Relaxed structures from a DFT study of CH2CNH adsorbed on Cu(111)

They can include metastable forms and reference structures, such as a clean host or a free molecule. Learned potentials proposed many of the starting structures, and made any amorphous part.

A slab (C2Cu64H3N), relaxed in rev-vdW-DF2 with the first 32 atoms held:
70
Lattice="10.2041 0 0 -5.102 8.837 0 0 0 22.5" pbc="T T F"
Cu 1.276 0.736 6
Cu 3.826 0.736 6
Cu 6.378 0.736 6
Cu 8.929 0.736 6
Cu 0 2.946 6
Cu 2.551 2.946 6
Cu 5.102 2.946 6
Cu 7.653 2.946 6
Cu -1.276 5.155 6
Cu 1.275 5.155 6
Cu 3.826 5.155 6
Cu 6.378 5.155 6
Cu -2.551 7.364 6
Cu 0 7.364 6
Cu 2.551 7.364 6
Cu 5.102 7.364 6
Cu 0 0 8.083
Cu 2.551 0 8.083
Cu 5.102 0 8.083
Cu 7.653 0 8.083
Cu -1.276 2.209 8.083
Cu 1.275 2.209 8.083
Cu 3.826 2.209 8.083
Cu 6.378 2.209 8.083
Cu -2.551 4.418 8.083
Cu 0 4.418 8.083
Cu 2.551 4.418 8.083
Cu 5.102 4.418 8.083
Cu -3.827 6.628 8.083
Cu -1.276 6.628 8.083
Cu 1.276 6.628 8.083
Cu 3.826 6.628 8.083
Cu 2.529 1.494 10.147
Cu 5.065 1.477 10.12
Cu 1.241 3.701 10.148
Cu -0.017 5.9 10.134
Cu 5.063 5.905 10.149
Cu -3.849 8.121 10.14
Cu -1.293 8.108 10.13
Cu 1.253 8.105 10.129
Cu 3.792 8.128 10.137
Cu -0.032 1.499 10.15
Cu 7.613 1.525 10.178
Cu -1.334 3.692 10.189
Cu 3.811 3.708 10.179
Cu 6.345 3.7 10.176
Cu -2.584 5.907 10.154
Cu 2.561 5.887 10.201
Cu 3.758 0.704 12.19
Cu 6.341 0.689 12.165
Cu 1.231 0.778 12.219
Cu 8.884 0.782 12.21
Cu 5.01 2.79 12.186
Cu -0.041 2.979 12.223
Cu 2.482 2.957 12.195
Cu -1.268 5.209 12.195
Cu 1.257 5.177 12.22
Cu 6.384 5.306 12.174
Cu -2.571 7.422 12.195
Cu -0.027 7.373 12.208
Cu 2.52 7.396 12.211
Cu 5.063 7.471 12.167
Cu 7.625 3.008 12.392
Cu 3.807 5.212 12.381
C 5.771 3.647 13.736
N 5.22 4.899 13.818
C 6.906 3.205 14.445
H 5.511 5.468 14.628
H 6.999 2.14 14.673
H 7.412 3.887 15.143

A slab (C2Cu64H3N), relaxed in rev-vdW-DF2 with the first 32 atoms held:
70
Lattice="10.2041 0 0 -5.102 8.837 0 0 0 22.5" pbc="T T F"
Cu 1.276 0.736 6
Cu 3.826 0.736 6
Cu 6.378 0.736 6
Cu 8.929 0.736 6
Cu 0 2.946 6
Cu 2.551 2.946 6
Cu 5.102 2.946 6
Cu 7.653 2.946 6
Cu -1.276 5.155 6
Cu 1.275 5.155 6
Cu 3.826 5.155 6
Cu 6.378 5.155 6
Cu -2.551 7.364 6
Cu 0 7.364 6
Cu 2.551 7.364 6
Cu 5.102 7.364 6
Cu 0 0 8.083
Cu 2.551 0 8.083
Cu 5.102 0 8.083
Cu 7.653 0 8.083
Cu -1.276 2.209 8.083
Cu 1.275 2.209 8.083
Cu 3.826 2.209 8.083
Cu 6.378 2.209 8.083
Cu -2.551 4.418 8.083
Cu 0 4.418 8.083
Cu 2.551 4.418 8.083
Cu 5.102 4.418 8.083
Cu -3.827 6.628 8.083
Cu -1.276 6.628 8.083
Cu 1.276 6.628 8.083
Cu 3.826 6.628 8.083
Cu -0.028 1.504 10.141
Cu 7.629 1.501 10.128
Cu 1.25 3.691 10.142
Cu 3.795 3.689 10.147
Cu 6.35 3.691 10.14
Cu 2.522 5.903 10.142
Cu 5.071 5.907 10.142
Cu -3.862 8.109 10.135
Cu 1.245 8.116 10.13
Cu 3.794 8.13 10.132
Cu 2.55 1.456 10.198
Cu 5.055 1.471 10.175
Cu -1.301 3.738 10.187
Cu -2.569 5.892 10.162
Cu -0.042 5.915 10.183
Cu -1.32 8.111 10.171
Cu 1.202 0.768 12.196
Cu 6.406 0.797 12.173
Cu 8.897 0.771 12.208
Cu 2.524 2.943 12.216
Cu -0.031 2.975 12.213
Cu 5.063 2.955 12.205
Cu 7.62 2.975 12.201
Cu 6.278 5.125 12.177
Cu 1.279 5.151 12.193
Cu 3.779 5.157 12.216
Cu -2.774 7.34 12.185
Cu 0.065 7.425 12.175
Cu 2.536 7.382 12.187
Cu 4.995 7.38 12.197
Cu 3.825 0.752 12.395
Cu -1.292 5.173 12.389
C -1.665 7.078 13.746
N -0.877 8.192 13.835
C -1.472 5.875 14.45
H -2.337 5.245 14.667
H -0.257 8.242 14.658
H -0.625 5.78 15.144

A slab (C2Cu64H3N), relaxed in rev-vdW-DF2 with the first 32 atoms held:
70
Lattice="10.2041 0 0 -5.102 8.837 0 0 0 22.5" pbc="T T F"
Cu 1.276 0.736 6
Cu 3.826 0.736 6
Cu 6.378 0.736 6
Cu 8.929 0.736 6
Cu 0 2.946 6
Cu 2.551 2.946 6
Cu 5.102 2.946 6
Cu 7.653 2.946 6
Cu -1.276 5.155 6
Cu 1.275 5.155 6
Cu 3.826 5.155 6
Cu 6.378 5.155 6
Cu -2.551 7.364 6
Cu 0 7.364 6
Cu 2.551 7.364 6
Cu 5.102 7.364 6
Cu 0 0 8.083
Cu 2.551 0 8.083
Cu 5.102 0 8.083
Cu 7.653 0 8.083
Cu -1.276 2.209 8.083
Cu 1.275 2.209 8.083
Cu 3.826 2.209 8.083
Cu 6.378 2.209 8.083
Cu -2.551 4.418 8.083
Cu 0 4.418 8.083
Cu 2.551 4.418 8.083
Cu 5.102 4.418 8.083
Cu -3.827 6.628 8.083
Cu -1.276 6.628 8.083
Cu 1.276 6.628 8.083
Cu 3.826 6.628 8.083
Cu 2.52 1.493 10.139
Cu 5.069 1.494 10.142
Cu -1.308 3.701 10.145
Cu 1.247 3.703 10.142
Cu 3.794 3.702 10.146
Cu 6.34 3.701 10.139
Cu -2.585 5.91 10.147
Cu 2.52 5.907 10.141
Cu 5.068 5.909 10.143
Cu -3.86 8.117 10.141
Cu -1.309 8.12 10.149
Cu 1.242 8.12 10.146
Cu -0.049 1.486 10.18
Cu 7.634 1.482 10.175
Cu -0.033 5.911 10.151
Cu 3.792 8.136 10.176
Cu 1.263 0.753 12.178
Cu 3.786 0.76 12.214
Cu 6.312 0.753 12.194
Cu -0.024 3.002 12.188
Cu 2.517 2.969 12.205
Cu 5.06 2.969 12.208
Cu 7.601 2.991 12.18
Cu -1.318 5.185 12.211
Cu 1.238 5.182 12.213
Cu 3.787 5.175 12.211
Cu 6.336 5.177 12.213
Cu -2.588 7.384 12.212
Cu -0.045 7.385 12.216
Cu 2.495 7.366 12.189
Cu 5.075 7.366 12.193
Cu 8.881 0.746 12.337
N 8.947 0.856 14.438
H 8.481 0.12 14.982
C -0.683 1.768 15.047
C -0.024 2.812 15.475
H 1.048 2.746 15.666
H -0.544 3.752 15.666
